Relaxed point defects in Mn3Sn2Ge (P6/mmm)

Each is one defect in a periodic cell, named by the atoms that it adds and removes. Nearby atoms may have rearranged, and its site needn't be the most stable one. Unless it was free, the lattice is the bulk crystal's, which may come from another functional.

One interstitial Ne atom (Ge12Mn36NeSn24, net moment 88.8 μB), relaxed in r2SCAN with the lattice free:
73
Lattice="5.2043 9.0142 0 5.2043 -9.0142 0 0 0 -13.8278" pbc="T T T"
Sn 5.214 -5.985 -11.523
Sn 5.214 -3.005 -11.523
Sn 2.633 -1.514 -11.523
Sn 7.794 -1.515 -11.523
Ne 0.005 0 -11.523
Sn 2.633 1.514 -11.523
Sn 7.794 1.515 -11.523
Sn 5.214 3.005 -11.523
Sn 5.214 5.985 -11.523
Mn 3.911 -6.757 -9.203
Ge 2.612 -4.507 -9.215
Mn 5.214 -4.506 -9.208
Mn 1.313 -2.258 -9.203
Mn 3.914 -2.254 -9.208
Mn 6.514 -2.254 -9.208
Mn 2.617 0 -9.203
Ge 5.214 0 -9.215
Mn 7.811 0 -9.203
Mn 1.313 2.258 -9.203
Mn 3.914 2.254 -9.208
Mn 6.514 2.254 -9.208
Ge 2.612 4.507 -9.215
Mn 5.214 4.506 -9.208
Mn 3.911 6.757 -9.203
Ge 0.01 0 -8.977
Sn 5.214 -6.003 -6.903
Sn 5.214 -3.005 -6.907
Sn 2.617 -1.505 -6.903
Sn 7.811 -1.505 -6.903
Sn 2.617 1.505 -6.903
Sn 7.811 1.505 -6.903
Sn 5.214 3.005 -6.907
Sn 5.214 6.003 -6.903
Mn 3.912 -6.759 -4.609
Ge 2.612 -4.507 -4.609
Mn 5.214 -4.505 -4.609
Mn 1.312 -2.255 -4.609
Mn 3.915 -2.255 -4.609
Mn 6.514 -2.255 -4.609
Ge 0.01 0 -4.609
Mn 2.614 0 -4.609
Ge 5.214 0 -4.609
Mn 7.815 0 -4.609
Mn 1.312 2.255 -4.609
Mn 3.915 2.255 -4.609
Mn 6.514 2.255 -4.609
Ge 2.612 4.507 -4.609
Mn 5.214 4.505 -4.609
Mn 3.912 6.759 -4.609
Sn 5.214 -6.003 -2.316
Sn 5.214 -3.005 -2.311
Sn 2.617 -1.505 -2.316
Sn 7.811 -1.505 -2.316
Sn 2.617 1.505 -2.316
Sn 7.811 1.505 -2.316
Sn 5.214 3.005 -2.311
Sn 5.214 6.003 -2.316
Ge 0.01 0 -0.241
Mn 3.911 -6.757 -0.015
Ge 2.612 -4.507 -0.003
Mn 5.214 -4.506 -0.01
Mn 1.313 -2.258 -0.015
Mn 3.914 -2.254 -0.01
Mn 6.514 -2.254 -0.01
Mn 2.617 0 -0.015
Ge 5.214 0 -0.003
Mn 7.811 0 -0.015
Mn 1.313 2.258 -0.015
Mn 3.914 2.254 -0.01
Mn 6.514 2.254 -0.01
Ge 2.612 4.507 -0.003
Mn 5.214 4.506 -0.01
Mn 3.911 6.757 -0.015
